Relaxed surfaces of GaCu2O4 (I41/amd)

Miller indices refer to the conventional cell with roughly a = 5.7 Å, c = 8.7 Å. A slab's termination, or an adsorbate's site, needn't be the most stable one. Unless it was free, the lattice is the bulk crystal's, which may come from another functional.

A (001) slab (24 Cu, 12 Ga and 48 O atoms, net moment 27.4 μB), relaxed in r2SCAN:
84
Lattice="8.147 0 0 0 8.147 0 0 0 26.8884" pbc="T T F"
O 5.905 0.13 7.51
O 0.206 5.98 7.51
O 8.079 2.171 7.942
O 6.178 3.939 7.942
O 3.911 6.197 7.948
O 2.2 8.06 7.948
Cu 6.13 2.025 7.955
Cu 8.128 4.085 7.955
Cu 2.03 6.159 7.967
Cu 4.08 8.099 7.967
O 4.236 1.778 8.187
O 1.875 4.332 8.187
Ga 7.129 7.129 8.175
Ga 1.118 1.127 8.899
Ga 4.992 4.984 8.899
O 6.236 6.241 9.648
O 8.022 8.017 9.648
Cu 4.094 1.988 10.163
O 2.106 2.098 10.167
O 4.005 4.013 10.167
Cu 2.017 4.122 10.163
O 4.149 0.034 10.343
O 6.044 1.934 10.263
O 0.067 4.176 10.263
O 1.961 6.076 10.343
Cu 6.078 0.017 10.366
Cu 0.032 6.094 10.366
Ga 7.129 3.055 11.25
Ga 3.055 7.129 11.387
O 0.079 1.923 12.241
O 6.031 4.187 12.241
Cu 2.027 2.029 12.299
O 3.999 2.086 12.286
O 2.111 4.025 12.286
Cu 4.083 4.081 12.299
O 1.961 0.055 12.469
O 4.149 6.055 12.469
Cu 6.123 6.116 12.495
O 8.077 6.201 12.459
O 6.18 8.056 12.459
Cu 8.135 8.141 12.495
Ga 5.051 1.018 13.444
Ga 1.059 5.092 13.444
O 1.961 1.982 14.419
Cu 8.135 2.043 14.394
O 6.18 2.128 14.43
O 8.077 3.982 14.43
O 4.149 4.129 14.419
Cu 6.123 4.068 14.394
Cu 2.027 0.008 14.589
O 0.079 0.113 14.647
O 6.031 5.997 14.647
Cu 4.083 6.103 14.589
O 2.111 6.159 14.603
O 3.999 8.098 14.603
Ga 3.055 3.055 15.501
Ga 7.129 7.129 15.639
O 4.149 2.003 16.546
Cu 6.078 2.02 16.522
Cu 0.032 4.09 16.522
O 1.961 4.107 16.546
O 6.044 0.102 16.625
O 0.067 6.008 16.625
Cu 4.094 0.049 16.726
Cu 2.017 6.062 16.726
O 4.005 6.171 16.722
O 2.106 8.086 16.722
O 8.022 2.167 17.241
O 6.236 3.943 17.241
Ga 1.118 0.91 17.99
Ga 4.992 5.2 17.99
O 4.236 0.259 18.702
Ga 7.129 3.055 18.714
O 1.875 5.852 18.702
Cu 6.13 0.011 18.933
O 2.2 2.124 18.94
Cu 4.08 2.085 18.922
Cu 2.03 4.025 18.922
O 3.911 3.986 18.94
Cu 8.128 6.099 18.933
O 6.178 6.244 18.947
O 8.079 8.013 18.947
O 5.905 1.907 19.379
O 0.206 4.203 19.379

A (001) slab (12 Cu, 6 Ga and 24 O atoms, net moment 12.7 μB), relaxed in r2SCAN with the first 14 atoms held:
42
Lattice="5.7608 0 0 0 5.7608 0 0 0 25.8624" pbc="T T F"
O 2.88 2.953 11.319
O 2.88 5.688 11.319
O 0 2.953 11.392
Cu 1.44 4.321 11.356
Cu 4.321 4.321 11.356
O 0 5.688 11.392
Ga 2.88 1.44 12.418
O 1.367 4.321 13.444
O 4.393 4.321 13.444
Cu 0 0 13.481
O 1.367 1.44 13.517
O 4.393 1.44 13.517
Cu 0 2.88 13.481
Ga 2.88 4.321 14.543
O 0 0.172 7.103
Cu 1.431 1.44 7.149
Cu 4.33 1.44 7.149
O 0 2.708 7.103
O 2.88 0.261 7.273
O 2.88 2.619 7.273
Ga 0 4.321 8.07
O 1.516 4.321 9.242
O 4.245 4.321 9.242
Cu 2.88 0.021 9.252
Cu 2.88 2.859 9.252
O 1.554 1.44 9.386
O 4.207 1.44 9.386
Ga 0 1.44 10.347
O 2.88 0.075 15.618
Cu 1.516 1.44 15.627
Cu 4.245 1.44 15.627
O 2.88 2.806 15.618
O 0 0.195 16.329
O 0 2.685 16.329
Ga 0 4.321 17.234
Ga 0 1.44 17.831
O 1.593 4.321 18.193
O 4.168 4.321 18.193
Cu 2.88 2.906 18.265
Cu 2.88 5.735 18.265
O 1.663 1.44 18.506
O 4.098 1.44 18.506

A (110) slab (24 Cu, 12 Ga and 48 O atoms, net moment 28.1 μB), relaxed in r2SCAN:
84
Lattice="8.147 0 0 0 8.499 0 0 0 26.3606" pbc="T T F"
O 4.277 0.129 7.449
O 1.833 6.245 7.449
Cu 4.047 2.117 7.902
O 2.087 2.285 7.87
O 4.023 4.089 7.87
Cu 2.064 4.257 7.902
Cu 0.012 6.445 7.883
O 6.272 6.502 7.905
Cu 6.099 8.428 7.883
O 7.985 8.371 7.905
O 5.97 1.764 8.06
O 0.141 4.61 8.06
Ga 3.055 7.437 8.055
Ga 0.937 1.159 8.779
Ga 5.173 5.215 8.779
O 3.936 6.511 9.514
O 2.174 8.363 9.514
Cu 6.103 2.058 10.002
O 8.078 2.207 9.997
O 6.18 4.167 9.997
Cu 0.007 4.316 10.002
O 4.138 2.006 10.074
O 1.972 4.368 10.074
Cu 4.102 0.047 10.209
O 6.024 0.067 10.249
O 0.086 6.307 10.249
Cu 2.009 6.327 10.209
Ga 3.055 3.187 11.032
Ga 7.129 7.437 11.215
O 1.969 1.978 11.965
O 4.141 4.396 11.965
Cu 0.019 2.113 12.06
O 6.186 2.199 12.078
O 8.072 4.176 12.078
Cu 6.091 4.261 12.06
O 0.09 0.074 12.235
O 6.02 6.3 12.235
Cu 4.058 6.381 12.254
O 2.113 6.497 12.263
O 3.997 8.376 12.263
Cu 2.053 8.492 12.254
Ga 5.129 1.062 13.18
Ga 0.981 5.312 13.18
O 0.09 2.051 14.126
Cu 2.053 2.131 14.107
O 3.997 2.248 14.098
O 2.113 4.127 14.098
Cu 4.058 4.243 14.107
O 6.02 4.324 14.126
Cu 0.019 0.011 14.3
Cu 6.091 6.363 14.3
O 8.072 6.448 14.282
O 6.186 8.425 14.282
O 1.969 0.147 14.396
O 4.141 6.227 14.396
Ga 7.129 3.187 15.146
Ga 3.055 7.437 15.329
O 6.024 2.058 16.111
O 0.086 4.317 16.111
Cu 4.102 2.077 16.152
Cu 2.009 4.297 16.152
O 4.138 0.118 16.287
O 1.972 6.256 16.287
Cu 6.103 0.067 16.358
Cu 0.007 6.307 16.358
O 6.18 6.457 16.363
O 8.078 8.417 16.363
O 2.174 2.261 16.846
O 3.936 4.113 16.846
Ga 0.937 0.966 17.582
Ga 5.173 5.409 17.582
O 5.97 0.361 18.301
Ga 3.055 3.187 18.306
O 0.141 6.013 18.301
Cu 4.047 0.007 18.458
Cu 6.099 2.196 18.478
O 7.985 2.252 18.456
O 6.272 4.122 18.456
Cu 0.012 4.179 18.478
Cu 2.064 6.367 18.458
O 4.023 6.535 18.491
O 2.087 8.338 18.491
O 4.277 1.995 18.911
O 1.833 4.379 18.911

A (112) slab (16 Cu, 8 Ga and 32 O atoms, net moment 20 μB), relaxed in r2SCAN:
56
Lattice="5.8866 0 0 0 8.147 0 0 0 26.0272" pbc="T T F"
O 4.413 1.918 7.534
O 1.824 2.043 7.564
Cu 3.036 0.696 7.73
O 1.476 7.883 8.103
Ga 0.169 1.224 8.305
O 4.445 7.887 8.526
Ga 3.179 3.117 8.563
O 1.746 4.334 8.707
O 4.662 4.271 8.676
Cu 1.701 6.155 8.713
Cu 4.508 6.062 8.761
O 0.254 2.095 10.039
Cu 0.267 4.101 9.974
O 0.253 6.091 10.078
O 3.233 1.97 10.175
O 3.164 6.223 10.168
Cu 3.262 8.133 10.167
Cu 1.778 2.041 11.491
Cu 4.747 2.039 11.499
O 1.696 4.024 11.539
O 4.809 4.017 11.498
O 1.883 0.071 11.574
Ga 3.256 5.06 11.607
Ga 0.36 7.14 11.585
O 4.76 0.085 11.68
O 3.309 1.993 12.909
O 0.358 2.087 12.885
Cu 3.345 0.012 13.046
Cu 0.344 4.086 12.982
O 0.38 6.066 13.118
O 3.332 6.161 13.142
O 4.816 4.159 14.348
Ga 0.434 0.987 14.42
Ga 3.329 3.067 14.442
O 1.806 4.145 14.453
Cu 1.912 6.115 14.536
Cu 4.83 6.113 14.528
O 1.994 8.098 14.488
O 4.767 8.09 14.529
O 3.437 2.017 15.949
O 0.525 2.15 15.86
Cu 0.428 4.06 15.86
O 0.457 6.044 15.852
O 3.436 6.169 15.988
Cu 3.422 0.027 16.053
O 1.943 0.26 17.32
Cu 5.068 1.989 17.266
Cu 1.989 2.082 17.314
O 4.914 0.198 17.351
O 5.132 3.813 17.501
Ga 0.511 7.19 17.464
Ga 3.52 5.297 17.723
O 2.214 3.81 17.925
Cu 0.653 4.77 18.297
O 5.164 5.992 18.494
O 1.866 6.117 18.463

A (102) slab (28 Cu, 14 Ga and 56 O atoms, net moment 32.7 μB), relaxed in r2SCAN with the first 36 atoms held:
98
Lattice="5.7608 0 0 0 14.3172 0 0 0 26.1677" pbc="T T F"
O 1.44 1.605 11.302
O 4.321 1.648 11.36
Cu 4.321 5.147 11.374
O 4.321 8.647 11.388
O 1.44 8.69 11.446
Ga 4.321 10.516 11.374
Cu 1.44 12.306 11.374
Ga 4.321 14.096 11.374
O 2.953 3.967 12.2
O 5.688 3.967 12.2
Cu 0 7.568 12.229
Cu 2.88 7.568 12.229
O 0.073 11.169 12.258
O 2.808 11.169 12.258
O 4.321 6.446 13.011
Ga 1.44 1.04 13.084
Cu 4.321 2.829 13.084
Ga 1.44 4.619 13.084
O 1.44 6.489 13.07
Cu 1.44 9.988 13.084
O 1.44 13.487 13.098
O 4.321 13.53 13.156
O 0.073 8.807 13.909
O 2.808 8.807 13.909
Cu 0 12.408 13.939
Cu 2.88 12.408 13.939
O 2.953 1.692 13.968
O 5.688 1.692 13.968
O 1.44 11.286 14.721
Cu 4.321 0.511 14.794
O 4.321 4.011 14.808
Ga 4.321 5.88 14.794
Cu 1.44 7.67 14.794
Ga 4.321 9.46 14.794
O 4.321 11.329 14.78
O 1.44 4.054 14.866
O 2.31 3.512 7.03
O 5.04 2.529 7.146
O 4.267 5.735 7.588
Ga 3.923 3.91 7.79
Cu 1.205 2.409 7.907
Ga 4.377 0.927 8.02
O 4.339 13.392 8.001
Cu 5.486 7.014 8.113
Cu 3.088 7.064 8.068
O 1.424 6.224 8.171
O 1.452 13.311 8.182
O 2.611 8.786 8.442
O 0.218 8.741 8.491
Cu 4.297 9.169 8.695
Cu 2.913 12.253 8.742
Cu 5.75 12.257 8.749
O 2.743 1.513 8.81
O 0.152 1.371 9.046
O 4.328 10.989 9.495
O 1.443 11.192 9.61
Cu 1.484 0.211 9.732
O 4.262 3.801 9.733
Ga 1.424 9.343 9.713
O 1.403 3.757 9.773
Ga 1.432 5.585 9.925
Cu 2.855 2.709 10.525
Cu 5.744 2.717 10.555
O 2.819 13.441 10.591
O 0.095 13.451 10.613
O 2.944 6.322 10.675
O 5.683 6.328 10.67
O 5.683 13.648 15.498
O 2.944 13.654 15.493
Cu 2.855 2.95 15.643
Cu 5.744 2.942 15.613
O 0.095 6.525 15.555
O 2.819 6.535 15.577
Ga 1.432 0.074 16.242
O 1.403 1.902 16.394
O 4.262 1.858 16.434
Cu 1.484 5.448 16.436
Ga 1.424 10.633 16.454
O 1.443 8.784 16.557
O 4.328 8.987 16.673
O 0.152 4.288 17.122
O 2.743 4.146 17.358
Cu 2.913 7.723 17.425
Cu 5.75 7.719 17.418
Cu 4.297 10.807 17.473
O 0.218 11.235 17.676
O 2.611 11.19 17.726
O 1.452 6.665 17.986
O 1.424 13.753 17.996
Ga 4.377 4.732 18.148
Cu 3.088 12.912 18.099
Cu 5.486 12.962 18.055
O 4.339 6.584 18.166
Cu 1.205 3.25 18.261
Ga 3.923 1.749 18.378
O 4.267 14.241 18.58
O 5.04 3.13 19.022
O 2.31 2.147 19.138
